Relaxed surfaces of Sr3Ta4O12 (Im-3)

Miller indices refer to the conventional cell with roughly a = 8.1 Å. A slab's termination, or an adsorbate's site, needn't be the most stable one. Unless it was free, the lattice is the bulk crystal's, which may come from another functional.

A (100) slab with N added as an adsorbate (1 N, 24 O, 6 Sr and 8 Ta atoms), relaxed in RPBE with the first 19 atoms held:
39
Lattice="8.1038 0 0 0 8.1038 0 0 0 21.5233" pbc="T T F"
O 2.16 2.158 6.538
O 5.944 2.158 6.538
O 2.16 5.946 6.538
O 5.944 5.946 6.538
Sr 4.052 0 6.598
Sr 0 4.052 6.599
Sr 4.052 4.052 6.701
O 4.052 1.981 8.433
O 1.983 4.052 8.431
O 6.121 4.052 8.431
O 4.052 6.123 8.433
O 2.069 0 8.521
O 6.035 0 8.521
Ta 2.026 2.026 8.476
Ta 6.078 2.026 8.476
O 0 2.071 8.519
O 0 6.032 8.519
Ta 2.026 6.078 8.476
Ta 6.078 6.078 8.476
O 1.772 2.024 10.538
O 6.34 2.018 10.497
Sr 4.048 8.087 10.471
O 2.038 6.122 10.567
O 6.046 6.138 10.635
Sr 8.018 3.814 10.868
Sr 8.038 0.307 11.016
O 4.023 2.217 11.438
Ta 2.039 6.132 12.438
Ta 5.977 6.088 12.512
O 2.207 8.1 12.493
Ta 2.293 2.169 12.61
O 2.063 4.195 12.636
O 8.083 6.203 12.582
O 5.882 0.119 12.652
O 4.057 6.139 12.663
Ta 5.324 2.138 12.771
O 6.038 4.134 12.782
O 0.427 2.054 12.857
N 3.865 2.116 13.926

A (100) slab with OH added as an adsorbate (1 H, 25 O, 6 Sr and 8 Ta atoms), relaxed in RPBE with the first 19 atoms held:
40
Lattice="8.1038 0 0 0 8.1038 0 0 0 21.5233" pbc="T T F"
O 2.16 2.158 6.538
O 5.944 2.158 6.538
O 2.16 5.946 6.538
O 5.944 5.946 6.538
Sr 4.052 0 6.598
Sr 0 4.052 6.599
Sr 4.052 4.052 6.701
O 4.052 1.981 8.433
O 1.983 4.052 8.431
O 6.121 4.052 8.431
O 4.052 6.123 8.433
O 2.069 0 8.521
O 6.035 0 8.521
Ta 2.026 2.026 8.476
Ta 6.078 2.026 8.476
O 0 2.071 8.519
O 0 6.032 8.519
Ta 2.026 6.078 8.476
Ta 6.078 6.078 8.476
O 2.008 2.021 10.56
O 6.106 2.001 10.565
O 1.957 6.132 10.603
O 6.098 6.095 10.571
Sr 0.084 4.102 10.674
Sr 4.017 8.016 10.67
Sr 0.052 8.051 10.705
O 2.049 0.037 12.514
O 0.014 2.013 12.531
Ta 6.065 2.04 12.46
Ta 2.08 2.052 12.454
Ta 6.06 6.028 12.471
O 6.089 8.094 12.535
O 4.07 1.977 12.622
O 1.999 4.025 12.622
O 6.132 4.036 12.634
O 8.073 6.067 12.57
Ta 2.078 6.043 12.715
O 4.073 6.108 12.657
O 1.965 6.151 14.659
H 1.139 6.147 15.161

A (100) slab with OH added as an adsorbate (1 H, 25 O, 6 Sr and 8 Ta atoms), relaxed in RPBE with the first 19 atoms held:
40
Lattice="8.1038 0 0 0 8.1038 0 0 0 21.5233" pbc="T T F"
O 2.018 0 6.522
O 6.086 0 6.522
O 0 2.018 6.52
O 4.052 1.978 6.454
O 1.979 4.052 6.452
O 6.125 4.052 6.452
O 0 6.086 6.52
O 4.052 6.126 6.454
Ta 2.049 2.049 6.593
Ta 6.055 2.049 6.593
Ta 2.049 6.054 6.593
Ta 6.055 6.054 6.593
Sr 0 0 8.521
Sr 4.052 0 8.521
O 1.981 1.983 8.521
O 6.123 1.983 8.521
Sr 0 4.052 8.521
O 1.981 6.121 8.521
O 6.123 6.121 8.521
O 1.862 4.039 10.419
O 6.243 4.044 10.425
O 8.1 6.153 10.411
O 4.053 2.008 10.452
O 0.001 1.997 10.613
O 2.15 8.098 10.618
O 5.95 8.101 10.618
Ta 2.068 2.067 10.697
Ta 6.043 2.072 10.68
Ta 1.997 6.061 10.696
Ta 6.1 6.064 10.683
O 4.046 6.035 10.775
Sr 8.09 4.002 12.503
O 1.836 5.711 12.525
O 6.229 5.741 12.524
O 2.255 2.285 12.567
O 5.86 2.279 12.559
Sr 4.127 0.159 12.706
Sr 4.053 4.488 12.947
O 4.026 6.524 14.404
H 3.238 6.572 14.968

A (100) slab with C added as an adsorbate (1 C, 24 O, 6 Sr and 8 Ta atoms), relaxed in RPBE with the first 19 atoms held:
39
Lattice="8.1038 0 0 0 8.1038 0 0 0 21.5233" pbc="T T F"
O 2.16 2.158 6.538
O 5.944 2.158 6.538
O 2.16 5.946 6.538
O 5.944 5.946 6.538
Sr 4.052 0 6.598
Sr 0 4.052 6.599
Sr 4.052 4.052 6.701
O 4.052 1.981 8.433
O 1.983 4.052 8.431
O 6.121 4.052 8.431
O 4.052 6.123 8.433
O 2.069 0 8.521
O 6.035 0 8.521
Ta 2.026 2.026 8.476
Ta 6.078 2.026 8.476
O 0 2.071 8.519
O 0 6.032 8.519
Ta 2.026 6.078 8.476
Ta 6.078 6.078 8.476
O 6.101 2.011 10.55
O 6.101 6.093 10.549
O 2.009 1.813 10.585
Sr 8.062 4.052 10.602
O 2.009 6.29 10.585
Sr 0.074 0.001 10.707
Sr 3.994 0 10.66
O 2.083 4.052 11.949
O 6.152 0 12.531
Ta 6.066 2.05 12.45
O 8.091 2.041 12.518
Ta 6.066 6.055 12.45
O 8.092 6.064 12.517
O 4.113 1.912 12.628
Ta 2.078 2.053 12.593
O 6.122 4.052 12.595
Ta 2.078 6.051 12.592
O 4.112 6.193 12.626
O 2.01 0 12.862
C 2.087 4.053 13.425

A (100) slab with C added as an adsorbate (1 C, 24 O, 6 Sr and 8 Ta atoms), relaxed in RPBE with the first 19 atoms held:
39
Lattice="8.1038 0 0 0 8.1038 0 0 0 21.5233" pbc="T T F"
O 2.16 2.158 6.538
O 5.944 2.158 6.538
O 2.16 5.946 6.538
O 5.944 5.946 6.538
Sr 4.052 0 6.598
Sr 0 4.052 6.599
Sr 4.052 4.052 6.701
O 4.052 1.981 8.433
O 1.983 4.052 8.431
O 6.121 4.052 8.431
O 4.052 6.123 8.433
O 2.069 0 8.521
O 6.035 0 8.521
Ta 2.026 2.026 8.476
Ta 6.078 2.026 8.476
O 0 2.071 8.519
O 0 6.032 8.519
Ta 2.026 6.078 8.476
Ta 6.078 6.078 8.476
O 6.084 2.001 10.539
O 6.086 6.104 10.541
Sr 4.098 0.001 10.576
Sr 8.087 0.001 10.571
O 1.989 2.124 10.577
O 1.989 5.978 10.578
Sr 0.137 4.051 10.679
O 2.041 8.102 11.986
Ta 6.06 2.063 12.438
Ta 6.061 6.041 12.44
O 6.104 0.001 12.48
O 8.076 2.055 12.496
O 8.079 6.054 12.501
Ta 2.07 2.045 12.6
O 4.099 1.993 12.601
O 6.125 4.055 12.63
Ta 2.071 6.059 12.6
O 4.096 6.115 12.605
O 2.004 4.053 12.943
C 2.006 0.006 13.46

A (100) slab (36 O, 9 Sr and 12 Ta atoms), relaxed in r2SCAN with the first 19 atoms held:
57
Lattice="7.9879 0 0 0 7.9879 0 0 0 25.4799" pbc="T T F"
O 3.994 2 11.694
O 3.994 5.988 11.694
O 2.092 0 11.786
O 5.896 0 11.786
Ta 1.997 1.997 11.789
Ta 5.991 1.997 11.789
O 1.902 3.994 11.792
O 6.086 3.994 11.792
Ta 1.997 5.991 11.789
Ta 5.991 5.991 11.789
O 0 1.994 11.884
O 0 5.994 11.884
Sr 0 0 13.786
Sr 3.994 0 13.786
O 2 1.902 13.786
O 5.988 1.902 13.786
Sr 0 3.994 13.786
O 2 6.086 13.786
O 5.988 6.086 13.786
O 2.059 0 7.746
O 5.929 0 7.746
O 0 2.057 7.706
O 0 5.931 7.706
O 2.015 3.994 7.799
O 5.973 3.994 7.799
Ta 1.969 1.975 7.88
O 3.994 2.008 7.852
Ta 6.019 1.975 7.88
Ta 1.969 6.013 7.88
O 3.994 5.979 7.852
Ta 6.019 6.013 7.88
Sr 3.994 0 9.74
Sr 0 3.994 9.73
Sr 3.994 3.994 9.721
O 1.981 2.055 9.772
O 6.007 2.055 9.772
O 1.981 5.933 9.772
O 6.007 5.933 9.772
O 0 2.032 15.743
O 1.914 3.994 15.671
O 6.074 3.994 15.671
O 0 5.956 15.743
O 2.054 0 15.834
O 5.934 0 15.834
O 3.994 1.93 15.759
Ta 1.998 2.002 15.821
Ta 5.99 2.002 15.821
Ta 1.998 5.986 15.821
Ta 5.99 5.986 15.821
O 3.994 6.058 15.759
Sr 3.994 3.994 17.527
Sr 3.994 0 17.608
Sr 0 3.994 17.631
O 2.146 2.229 17.717
O 5.841 2.229 17.717
O 2.146 5.759 17.717
O 5.841 5.759 17.717

A (310) slab (60 O, 15 Sr and 20 Ta atoms), relaxed in r2SCAN with the first 38 atoms held:
95
Lattice="7.9879 0 0 -3.9939 12.6299 0 0 0 27.5159" pbc="T T F"
O 0 2.437 11.483
Ta 1.997 2.526 11.516
Ta 5.991 2.526 11.516
O 3.994 2.615 11.549
Sr 0 8.841 11.516
Sr 3.994 8.841 11.516
O -2.092 10.738 12.149
O 2.092 10.738 12.149
O 1.994 4.39 12.238
O 5.994 4.39 12.238
Sr 0 0 12.779
O 3.994 6.224 12.752
Ta -1.997 6.315 12.779
Ta 1.997 6.315 12.779
O 0 6.406 12.807
O -2 8.24 13.321
O 2 8.24 13.321
O 1.902 1.892 13.41
O 6.086 1.892 13.41
Sr 0 3.789 14.042
Sr 3.994 3.789 14.042
O 0 10.015 14.009
Ta -1.997 10.104 14.042
Ta 1.997 10.104 14.042
O 3.994 10.193 14.075
O 1.902 5.686 14.675
O 6.086 5.686 14.675
O -1.994 11.968 14.764
O 1.994 11.968 14.764
O 0 1.172 15.278
Ta 1.997 1.263 15.305
Ta 5.991 1.263 15.305
O 3.994 1.354 15.333
Sr 0 7.578 15.305
O 1.994 3.188 15.847
O 5.994 3.188 15.847
O -1.902 9.47 15.936
O 1.902 9.47 15.936
O -1.903 6.313 7.379
O 1.903 6.313 7.379
O 0 4.052 7.925
O 3.994 4.343 8.005
Sr 0 10.146 8.003
Ta 1.96 4.515 8.066
Ta 6.028 4.515 8.066
O -1.643 12.05 8.426
O 1.643 12.05 8.426
Sr 0 1.569 9.045
Ta -2.007 7.362 8.985
Ta 2.007 7.362 8.985
O 0 7.707 9.012
Sr 3.994 1.268 9.095
O 3.994 7.411 9.062
O 2.061 3.15 9.54
O 5.927 3.15 9.54
O -2.03 9.427 9.574
O 2.03 9.427 9.574
Ta -2.004 11.362 10.156
Ta 2.004 11.362 10.156
O 3.994 11.466 10.217
O 0 11.148 10.358
Sr 3.994 5.089 10.48
O 1.993 0.665 10.791
O 5.995 0.665 10.791
O -2.036 6.987 10.922
O 2.036 6.987 10.922
O 3.994 5.025 16.381
Ta 2.027 5.029 16.637
Ta 5.961 5.029 16.637
Sr 0 11.231 16.61
Sr 3.994 11.151 16.632
O 0 4.996 16.656
O -1.843 6.936 17.065
O 1.843 6.936 17.065
O 2.001 0.615 17.204
O 5.987 0.615 17.204
O 3.994 8.685 17.809
O 0 8.791 17.769
Ta -1.992 8.754 17.977
Ta 1.992 8.754 17.977
O -2.042 10.631 18.427
O 2.042 10.631 18.427
O 2.29 4.661 18.478
O 5.698 4.661 18.478
Sr 3.994 2.697 18.703
O 0 12.356 18.866
Ta 1.978 0.015 18.977
Ta 6.01 0.015 18.977
Sr 0 6.241 19.012
Sr 3.994 6.444 19.108
O 3.994 12.441 19.056
O -1.946 7.789 19.553
O 1.946 7.789 19.553
O 2.244 1.489 19.96
O 5.744 1.489 19.96

A (301) slab (60 O, 15 Sr and 20 Ta atoms), relaxed in r2SCAN with the first 38 atoms held:
95
Lattice="7.9879 0 0 3.9939 12.6299 0 0 0 27.4849" pbc="T T F"
O 3.994 2.553 11.487
Ta 1.997 2.526 11.578
Ta 5.991 2.526 11.578
Sr 3.994 8.841 11.578
Sr 7.988 8.841 11.578
O 7.988 2.499 11.669
O 2.092 4.421 12.207
O 5.896 4.421 12.207
O 5.994 10.645 12.18
O 9.982 10.645 12.18
Sr 0 0 12.841
Ta 1.997 6.315 12.841
O 3.994 6.348 12.752
Ta 5.991 6.315 12.841
O 7.988 6.282 12.931
O 2 1.985 13.503
O 5.988 1.985 13.503
O 6.086 8.209 13.476
O 9.89 8.209 13.476
O 3.994 10.131 14.013
Sr 3.994 3.789 14.104
Sr 7.988 3.789 14.104
Ta 5.991 10.104 14.104
Ta 9.985 10.104 14.104
O 7.988 10.077 14.195
O 2 5.593 14.706
O 5.988 5.593 14.706
O 5.896 11.999 14.733
O 10.08 11.999 14.733
O 7.988 1.296 15.278
Ta 1.997 1.263 15.367
Ta 5.991 1.263 15.367
Sr 7.988 7.578 15.367
O 3.994 1.23 15.457
O 2.092 3.157 16.002
O 5.896 3.157 16.002
O 5.988 9.563 16.029
O 9.988 9.563 16.029
O 6.047 6.295 7.468
O 9.929 6.295 7.468
O 7.988 4.084 7.982
O 3.994 4.287 8.098
Ta 1.957 4.489 8.134
Ta 6.031 4.489 8.134
Sr 7.988 10.167 8.055
O 6.291 12.11 8.505
O 9.685 12.11 8.505
O 7.988 7.693 9.033
Sr 7.988 1.506 9.101
Ta 5.988 7.387 9.053
Ta 9.987 7.387 9.053
Sr 3.994 1.29 9.155
O 3.994 7.415 9.178
O 2.007 3.088 9.578
O 5.981 3.088 9.578
O 5.98 9.437 9.568
O 9.996 9.437 9.568
Ta 5.982 11.356 10.222
Ta 9.994 11.356 10.222
O 3.994 11.374 10.344
O 7.988 11.186 10.373
Sr 3.994 5.095 10.553
O 1.913 0.638 10.92
O 6.074 0.638 10.92
O 6.02 7.055 11
O 9.956 7.055 11
O 3.994 5.08 16.53
O 7.988 4.972 16.624
Ta 2.031 5.038 16.701
Ta 5.957 5.038 16.701
Sr 3.994 11.145 16.707
Sr 7.988 11.244 16.659
O 6.183 6.953 17.078
O 9.793 6.953 17.078
O 1.909 0.496 17.222
O 6.079 0.496 17.222
O 7.988 8.835 17.767
O 3.994 8.659 17.902
Ta 5.999 8.76 18.044
Ta 9.976 8.76 18.044
O 2.238 4.701 18.554
O 5.75 4.701 18.554
O 5.954 10.605 18.583
O 10.022 10.605 18.583
Sr 3.994 2.715 18.658
O 7.988 12.391 18.879
Ta 1.968 0.009 19.032
Ta 6.019 0.009 19.032
Sr 7.988 6.197 19.077
Sr 3.994 6.439 19.19
O 3.994 12.428 19.176
O 6.069 7.76 19.597
O 9.906 7.76 19.597
O 2.244 1.534 19.932
O 5.744 1.534 19.932

A (211) slab (48 O, 12 Sr and 16 Ta atoms), relaxed in r2SCAN with the first 24 atoms held:
76
Lattice="6.9177 0 0 0 11.2965 0 0 0 28.4441" pbc="T T F"
Ta 5.765 0 12.592
O 2.362 2.889 12.552
Sr 2.306 5.648 12.592
Ta 5.765 5.648 12.592
O 2.249 8.407 12.632
O 4.555 7.058 13.33
O 4.668 4.169 13.37
O 4.665 9.817 13.366
O 4.665 1.41 13.486
Sr 0 2.824 14.222
Ta 3.459 2.824 14.222
O 0.053 5.718 14.184
Sr 0 8.472 14.222
Ta 3.459 8.472 14.222
O 6.864 11.227 14.26
O 2.253 4.238 14.958
O 2.249 1.479 15.074
O 2.253 7.128 15.079
O 2.362 9.887 15.114
O 4.668 8.538 15.813
Ta 1.153 0 15.853
Sr 4.612 0 15.853
O 4.555 2.759 15.893
Ta 1.153 5.648 15.853
O 3.899 6.905 7.673
Sr 2.368 2.735 7.87
O 1.98 0.296 7.975
Ta 5.26 8.115 8.205
O 4.129 4.259 8.44
O 4.572 1.223 8.549
O 4.489 9.765 8.507
Ta 3.307 0.033 9.244
Sr 6.734 0.093 9.206
O 0.258 2.586 9.312
Ta 3.629 5.824 9.275
O 6.807 8.403 9.319
O 2.305 4.332 10.249
O 2.249 9.861 10.213
O 2.547 1.544 10.258
O 2.362 7.079 10.263
Sr 4.777 2.881 10.531
Ta 1.219 2.887 10.911
Ta 1.135 8.462 10.905
O 4.705 11.188 10.947
O 4.629 5.606 10.984
Sr 4.477 8.622 11.158
O 6.869 1.452 11.804
O 6.854 9.813 11.776
O 0.018 4.203 11.861
O 6.903 7.105 11.865
O 6.836 1.404 16.533
O 0.072 4.103 16.563
O 0.071 9.801 16.626
O 0.044 7.034 16.737
Sr 2.395 2.954 17.272
O 2.291 0.077 17.453
Ta 5.766 2.815 17.539
O 2.215 5.457 17.492
Ta 5.688 8.533 17.538
Sr 2.118 8.561 17.913
O 4.332 7.209 18.149
O 4.58 9.988 18.119
O 4.741 4.26 18.247
O 4.585 1.452 18.262
O 0.171 2.772 19.067
Ta 3.279 0.216 19.185
Ta 3.59 5.691 19.183
Sr 0.147 5.762 19.218
O 6.604 8.264 19.167
O 2.313 6.881 19.855
O 2.469 4.12 19.957
O 2.78 9.922 19.978
Ta 1.673 2.479 20.241
O 4.906 5.983 20.459
Sr 4.518 8.394 20.586
O 3.01 1.258 20.809
